Relaxed structures from a DFT study of gaseous FeI2; name: iron diiodide

They can include metastable forms and fragments. An ion may have rearranged or come apart. Learned potentials proposed many of the starting structures.

The neutral form of FeI2 (1 Fe and 2 I atoms, quintet), relaxed in ωB97X-D3(BJ):
3
pbc="F F F"
Fe 0 0 0
I 1.694 -0.986 1.491
I -1.694 0.986 -1.491

The cation of FeI2 (1 Fe and 2 I atoms, charge +1, sextet), relaxed in ωB97X-D3(BJ):
3
pbc="F F F"
Fe 0.406 0.316 -0.257
I 1.324 -1.05 1.446
I -1.73 0.734 -1.189

The anion of FeI2 (1 Fe and 2 I atoms, charge -1, quartet), relaxed in ωB97X-D3(BJ):
3
pbc="F F F"
Fe 0.001 -0.006 -0.006
I 2.148 1.018 -0.812
I -2.149 -1.012 0.818
